Relaxed structures: In0.9375Ga0.0625P0.4375Sb0.5625/InSb on InP0.3125Sb0.6875(001)

Each layer is strained to the substrate's lattice, and an alloy is one quasirandom cell.

Bulk In0.9375Ga0.0625P0.4375Sb0.5625, strained in its (001) plane (1 Ga, 15 In, 7 P and 9 Sb atoms), relaxed in r2SCAN+rVV10:
32
Lattice="8.9463 0 0 0 8.9463 0 0 0 12.1529" pbc="T T T"
In 0.056 4.499 0.493
In 4.442 4.317 0.621
In 0.026 0.02 0.721
In 4.47 0.114 0.845
P 2.204 0.063 2.168
P 6.76 0.057 2.155
Sb 2.202 4.432 2.238
Sb 6.76 4.451 2.192
In 2.228 6.884 3.595
In 6.721 6.899 3.629
In 2.098 2.079 3.761
In 6.866 2.072 3.789
P 0.042 2.124 5.296
Sb 4.447 2.156 5.317
Sb 0.023 6.75 5.286
Sb 4.451 6.797 5.274
In 0.037 4.291 6.701
In 0.144 0.106 6.905
In 4.439 4.495 6.863
In 4.27 8.926 7.077
Sb 6.732 0.042 8.412
Sb 6.764 4.416 8.421
Sb 2.175 4.547 8.519
P 2.151 8.897 8.549
Ga 2.063 6.887 9.908
In 2.215 2.107 10.026
In 6.893 6.729 9.987
In 6.711 2.199 10.139
Sb 4.371 6.755 11.34
P 0.018 2.193 11.433
P 4.444 2.151 11.419
P 0.134 6.794 11.367

A superlattice of the two layers (1 Ga, 47 In, 10 P and 38 Sb atoms), relaxed in r2SCAN:
96
Lattice="8.9463 0 0 0 8.9463 0 0 0 38.4669" pbc="T T T"
In 4.505 4.42 0.616
In 8.906 4.471 0.556
In 4.483 0.043 0.845
In 8.937 0.013 0.801
P 2.213 0.037 2.184
P 6.734 0.049 2.227
Sb 2.208 4.438 2.186
Sb 6.732 4.436 2.305
In 2.222 6.854 3.616
In 2.126 2.092 3.747
In 6.722 6.896 3.704
In 6.833 2.055 3.867
P 0.061 2.122 5.296
Sb 0.035 6.744 5.329
Sb 4.435 6.787 5.312
Sb 4.423 2.15 5.373
In 0.043 4.275 6.726
In 0.153 0.114 6.921
In 4.437 4.493 6.904
In 4.265 8.911 7.113
Sb 6.738 0.047 8.431
Sb 6.769 4.416 8.447
Sb 2.173 4.546 8.549
P 2.149 8.899 8.571
Ga 2.063 6.893 9.922
In 2.219 2.102 10.044
In 6.896 6.734 10.008
In 6.714 2.202 10.166
P 4.439 2.15 11.438
P 0.143 6.799 11.377
Sb 4.362 6.763 11.354
P 0.03 2.189 11.451
In 0.088 4.504 12.641
In 4.414 4.321 12.78
In 0.037 0.017 12.891
In 4.463 0.118 13.021
P 6.767 0.053 14.306
Sb 6.767 4.467 14.278
P 2.2 0.068 14.364
Sb 2.198 4.442 14.437
In 6.723 6.875 15.749
In 2.235 6.898 15.807
In 6.88 2.116 15.87
In 2.077 2.082 15.966
Sb 4.501 2.182 17.412
Sb 4.496 6.78 17.439
P 8.925 2.167 17.463
Sb 8.935 6.751 17.451
In 8.942 4.316 18.911
In 8.932 0.126 19.033
In 4.483 4.467 19.023
In 4.495 0.022 19.163
Sb 2.204 0.031 20.741
Sb 2.208 4.443 20.654
Sb 6.745 4.445 20.67
Sb 6.751 0.027 20.777
In 2.2 6.687 22.345
In 2.24 2.262 22.411
In 6.711 2.267 22.427
In 6.752 6.679 22.367
Sb 4.471 6.698 24.006
Sb 4.471 2.248 24.088
Sb 0.007 2.251 24.091
Sb 0.009 6.698 24.082
In 4.473 4.497 25.74
In 4.474 8.923 25.723
In 0.003 0 25.75
In 0.004 4.476 25.77
Sb 2.246 4.478 27.428
Sb 6.703 4.478 27.426
Sb 2.245 8.942 27.424
Sb 6.704 8.942 27.424
In 2.239 2.24 29.102
In 6.709 2.24 29.104
In 2.239 6.707 29.105
In 6.709 6.707 29.108
Sb 0.003 2.25 30.789
Sb 4.472 2.255 30.784
Sb 0.003 6.692 30.78
Sb 4.472 6.695 30.783
In 4.466 0 32.427
In 0.008 8.936 32.437
In 0.004 4.479 32.498
In 4.47 4.476 32.491
Sb 2.243 8.933 34.114
Sb 6.704 8.933 34.087
Sb 2.242 4.485 34.191
Sb 6.706 4.484 34.178
In 2.234 2.2 35.813
In 6.711 2.192 35.786
In 6.684 6.754 35.83
In 2.258 6.746 35.86
Sb 4.485 2.165 37.47
Sb 8.933 2.173 37.468
Sb 8.93 6.782 37.488
Sb 4.486 6.764 37.566
